Relaxed structures: CsRbSbF5

Biaxial strain was applied to CsRbSbF5 in the (100) plane. Positive strain is tensile. Indices refer to the conventional cell of the ordered crystal (Amm2). The atoms and the rest of the lattice relaxed, so that the only stress is the imposed one.

CsRbSbF5 (Amm2), relaxed in optB88-vdW (CP2K):
{"group": "Amm2", "cell": {"a": 6.991, "b": 6.698, "c": 13.922}, "sites": [["Cs", "2a", 0, 0, 0.7419], ["Cs", "2b", 0.5, 0, 0.9499], ["F", "2a", 0, 0, 0.2651], ["F", "2b", 0.5, 0, 0.7332], ["F", "8f", 0.2122, 0.2254, 0.3849], ["F", "8f", 0.2915, 0.234, 0.6131], ["Rb", "2a", 0, 0, 0.0622], ["Rb", "2b", 0.5, 0, 0.2562], ["Sb", "2a", 0, 0, 0.4112], ["Sb", "2b", 0.5, 0, 0.5883]]}

CsRbSbF5 (Amm2), -1.6% biaxial strain in the (100) plane, relaxed in r2SCAN (our DFT code):
{"group": "Amm2", "cell": {"a": 7.063, "b": 6.452, "c": 13.931}, "sites": [["Cs", "2a", 0, 0, 0.9465], ["Cs", "2b", 0.5, 0, 0.7378], ["F", "2a", 0, 0, 0.7295], ["F", "2b", 0.5, 0, 0.2691], ["F", "8f", 0.2006, 0.2328, 0.616], ["F", "8f", 0.2963, 0.2241, 0.3825], ["Rb", "2a", 0, 0, 0.2583], ["Rb", "2b", 0.5, 0, 0.0652], ["Sb", "2a", 0, 0, 0.589], ["Sb", "2b", 0.5, 0, 0.4108]]}

CsRbSbF5 (Amm2), -1.6% biaxial strain in the (100) plane, relaxed in PBEsol (our DFT code):
{"group": "Amm2", "cell": {"a": 6.99, "b": 6.458, "c": 14.148}, "sites": [["Cs", "2a", 0, 0, 0.9468], ["Cs", "2b", 0.5, 0, 0.7408], ["F", "2a", 0, 0, 0.7302], ["F", "2b", 0.5, 0, 0.2678], ["F", "8f", 0.2047, 0.2337, 0.616], ["F", "8f", 0.2918, 0.2252, 0.3816], ["Rb", "2a", 0, 0, 0.2562], ["Rb", "2b", 0.5, 0, 0.0687], ["Sb", "2a", 0, 0, 0.5911], ["Sb", "2b", 0.5, 0, 0.4081]]}

CsRbSbF5 (Amm2), -1.6% biaxial strain in the (100) plane, relaxed in optB88-vdW (CP2K):
{"group": "Amm2", "cell": {"a": 7.077, "b": 6.592, "c": 13.711}, "sites": [["Cs", "2a", 0, 0, 0.7393], ["Cs", "2b", 0.5, 0, 0.9502], ["F", "2a", 0, 0, 0.2627], ["F", "2b", 0.5, 0, 0.7357], ["F", "8f", 0.2111, 0.2258, 0.3836], ["F", "8f", 0.293, 0.2351, 0.6153], ["Rb", "2a", 0, 0, 0.0594], ["Rb", "2b", 0.5, 0, 0.2575], ["Sb", "2a", 0, 0, 0.4108], ["Sb", "2b", 0.5, 0, 0.589]]}

CsRbSbF5 (Amm2), -0.8% biaxial strain in the (100) plane, relaxed in r2SCAN (our DFT code):
{"group": "Amm2", "cell": {"a": 7.015, "b": 6.504, "c": 14.045}, "sites": [["Cs", "2a", 0, 0, 0.9465], ["Cs", "2b", 0.5, 0, 0.7393], ["F", "2a", 0, 0, 0.7288], ["F", "2b", 0.5, 0, 0.2694], ["F", "8f", 0.2017, 0.2316, 0.616], ["F", "8f", 0.2948, 0.2225, 0.3819], ["Rb", "2a", 0, 0, 0.2575], ["Rb", "2b", 0.5, 0, 0.0673], ["Sb", "2a", 0, 0, 0.5894], ["Sb", "2b", 0.5, 0, 0.41]]}

CsRbSbF5 (Amm2), -0.8% biaxial strain in the (100) plane, relaxed in PBEsol (our DFT code):
{"group": "Amm2", "cell": {"a": 6.944, "b": 6.51, "c": 14.263}, "sites": [["Cs", "2a", 0, 0, 0.9465], ["Cs", "2b", 0.5, 0, 0.7421], ["F", "2a", 0, 0, 0.7296], ["F", "2b", 0.5, 0, 0.268], ["F", "8f", 0.2058, 0.2324, 0.6162], ["F", "8f", 0.2904, 0.2236, 0.3809], ["Rb", "2a", 0, 0, 0.2557], ["Rb", "2b", 0.5, 0, 0.0711], ["Sb", "2a", 0, 0, 0.5916], ["Sb", "2b", 0.5, 0, 0.4072]]}

CsRbSbF5 (Amm2), -0.8% biaxial strain in the (100) plane, relaxed in optB88-vdW (CP2K):
{"group": "Amm2", "cell": {"a": 7.03, "b": 6.646, "c": 13.822}, "sites": [["Cs", "2a", 0, 0, 0.95], ["Cs", "2b", 0.5, 0, 0.7409], ["F", "2a", 0, 0, 0.7348], ["F", "2b", 0.5, 0, 0.2637], ["F", "8f", 0.2084, 0.2334, 0.6147], ["F", "8f", 0.2876, 0.2247, 0.3836], ["Rb", "2a", 0, 0, 0.2568], ["Rb", "2b", 0.5, 0, 0.0611], ["Sb", "2a", 0, 0, 0.589], ["Sb", "2b", 0.5, 0, 0.4107]]}

CsRbSbF5 (Amm2), +0.8% biaxial strain in the (100) plane, relaxed in r2SCAN (our DFT code):
{"group": "Amm2", "cell": {"a": 6.92, "b": 6.609, "c": 14.271}, "sites": [["Cs", "2a", 0, 0, 0.9461], ["Cs", "2b", 0.5, 0, 0.7419], ["F", "2a", 0, 0, 0.7276], ["F", "2b", 0.5, 0, 0.2699], ["F", "8f", 0.2039, 0.2291, 0.6163], ["F", "8f", 0.2917, 0.2192, 0.3805], ["Rb", "2a", 0, 0, 0.2564], ["Rb", "2b", 0.5, 0, 0.072], ["Sb", "2a", 0, 0, 0.5904], ["Sb", "2b", 0.5, 0, 0.4084]]}

CsRbSbF5 (Amm2), +0.8% biaxial strain in the (100) plane, relaxed in PBEsol (our DFT code):
{"group": "Amm2", "cell": {"a": 6.856, "b": 6.615, "c": 14.493}, "sites": [["Cs", "2a", 0, 0, 0.9456], ["Cs", "2b", 0.5, 0, 0.7443], ["F", "2a", 0, 0, 0.7285], ["F", "2b", 0.5, 0, 0.2684], ["F", "8f", 0.2079, 0.2298, 0.6166], ["F", "8f", 0.2875, 0.2204, 0.3794], ["Rb", "2a", 0, 0, 0.2551], ["Rb", "2b", 0.5, 0, 0.0763], ["Sb", "2a", 0, 0, 0.5927], ["Sb", "2b", 0.5, 0, 0.4055]]}

CsRbSbF5 (Amm2), +0.8% biaxial strain in the (100) plane, relaxed in optB88-vdW (CP2K):
{"group": "Amm2", "cell": {"a": 6.93, "b": 6.753, "c": 14.045}, "sites": [["Cs", "2a", 0, 0, 0.7435], ["Cs", "2b", 0.5, 0, 0.95], ["F", "2a", 0, 0, 0.2654], ["F", "2b", 0.5, 0, 0.7327], ["F", "8f", 0.2151, 0.2224, 0.3838], ["F", "8f", 0.2896, 0.233, 0.6132], ["Rb", "2a", 0, 0, 0.0648], ["Rb", "2b", 0.5, 0, 0.2558], ["Sb", "2a", 0, 0, 0.4103], ["Sb", "2b", 0.5, 0, 0.5891]]}

CsRbSbF5 (Amm2), +1.6% biaxial strain in the (100) plane, relaxed in r2SCAN (our DFT code):
{"group": "Amm2", "cell": {"a": 6.873, "b": 6.661, "c": 14.384}, "sites": [["Cs", "2a", 0, 0, 0.7432], ["Cs", "2b", 0.5, 0, 0.9458], ["F", "2a", 0, 0, 0.2701], ["F", "2b", 0.5, 0, 0.727], ["F", "8f", 0.2098, 0.2176, 0.3798], ["F", "8f", 0.295, 0.2278, 0.6165], ["Rb", "2a", 0, 0, 0.0745], ["Rb", "2b", 0.5, 0, 0.2559], ["Sb", "2a", 0, 0, 0.4076], ["Sb", "2b", 0.5, 0, 0.5908]]}

CsRbSbF5 (Amm2), +1.6% biaxial strain in the (100) plane, relaxed in PBEsol (our DFT code):
{"group": "Amm2", "cell": {"a": 6.814, "b": 6.668, "c": 14.608}, "sites": [["Cs", "2a", 0, 0, 0.7453], ["Cs", "2b", 0.5, 0, 0.9448], ["F", "2a", 0, 0, 0.2685], ["F", "2b", 0.5, 0, 0.7281], ["F", "8f", 0.2138, 0.2189, 0.3785], ["F", "8f", 0.291, 0.2284, 0.6169], ["Rb", "2a", 0, 0, 0.0789], ["Rb", "2b", 0.5, 0, 0.255], ["Sb", "2a", 0, 0, 0.4045], ["Sb", "2b", 0.5, 0, 0.5933]]}

CsRbSbF5 (Amm2), +1.6% biaxial strain in the (100) plane, relaxed in optB88-vdW (CP2K):
{"group": "Amm2", "cell": {"a": 6.887, "b": 6.806, "c": 14.156}, "sites": [["Cs", "2a", 0, 0, 0.9494], ["Cs", "2b", 0.5, 0, 0.7446], ["F", "2a", 0, 0, 0.7323], ["F", "2b", 0.5, 0, 0.2655], ["F", "8f", 0.212, 0.2314, 0.6136], ["F", "8f", 0.2838, 0.2205, 0.3831], ["Rb", "2a", 0, 0, 0.2552], ["Rb", "2b", 0.5, 0, 0.067], ["Sb", "2a", 0, 0, 0.5897], ["Sb", "2b", 0.5, 0, 0.4096]]}

CsRbSbF5 (Amm2), +1.6% biaxial strain in the (100) plane, other dimensions held, relaxed in r2SCAN (our DFT code) (doubtful: two programs disagree under PBEsol):
{"group": "Amm2", "cell": {"a": 6.967, "b": 6.661, "c": 14.384}, "sites": [["Cs", "2a", 0, 0, 0.7425], ["Cs", "2b", 0.5, 0, 0.9445], ["F", "2a", 0, 0, 0.2698], ["F", "2b", 0.5, 0, 0.7275], ["F", "8f", 0.2074, 0.2178, 0.3798], ["F", "8f", 0.297, 0.2276, 0.6168], ["Rb", "2a", 0, 0, 0.075], ["Rb", "2b", 0.5, 0, 0.256], ["Sb", "2a", 0, 0, 0.4072], ["Sb", "2b", 0.5, 0, 0.5913]]}

CsRbSbF5 (Amm2), +1.6% biaxial strain in the (100) plane, other dimensions held, relaxed in PBEsol (our DFT code) (doubtful: two programs disagree under PBEsol):
{"group": "Amm2", "cell": {"a": 6.9, "b": 6.668, "c": 14.608}, "sites": [["Cs", "2a", 0, 0, 0.7449], ["Cs", "2b", 0.5, 0, 0.9431], ["F", "2a", 0, 0, 0.2682], ["F", "2b", 0.5, 0, 0.7287], ["F", "8f", 0.2116, 0.219, 0.3784], ["F", "8f", 0.2929, 0.2283, 0.6173], ["Rb", "2a", 0, 0, 0.0795], ["Rb", "2b", 0.5, 0, 0.2548], ["Sb", "2a", 0, 0, 0.4041], ["Sb", "2b", 0.5, 0, 0.594]]}

CsRbSbF5 (Amm2), +1.6% biaxial strain in the (100) plane, other dimensions held, relaxed in optB88-vdW (CP2K):
{"group": "Amm2", "cell": {"a": 6.985, "b": 6.806, "c": 14.156}, "sites": [["Cs", "2a", 0, 0, 0.9482], ["Cs", "2b", 0.5, 0, 0.7439], ["F", "2a", 0, 0, 0.7327], ["F", "2b", 0.5, 0, 0.2656], ["F", "8f", 0.2085, 0.2324, 0.6135], ["F", "8f", 0.2858, 0.2206, 0.3834], ["Rb", "2a", 0, 0, 0.2555], ["Rb", "2b", 0.5, 0, 0.0673], ["Sb", "2a", 0, 0, 0.59], ["Sb", "2b", 0.5, 0, 0.4094]]}
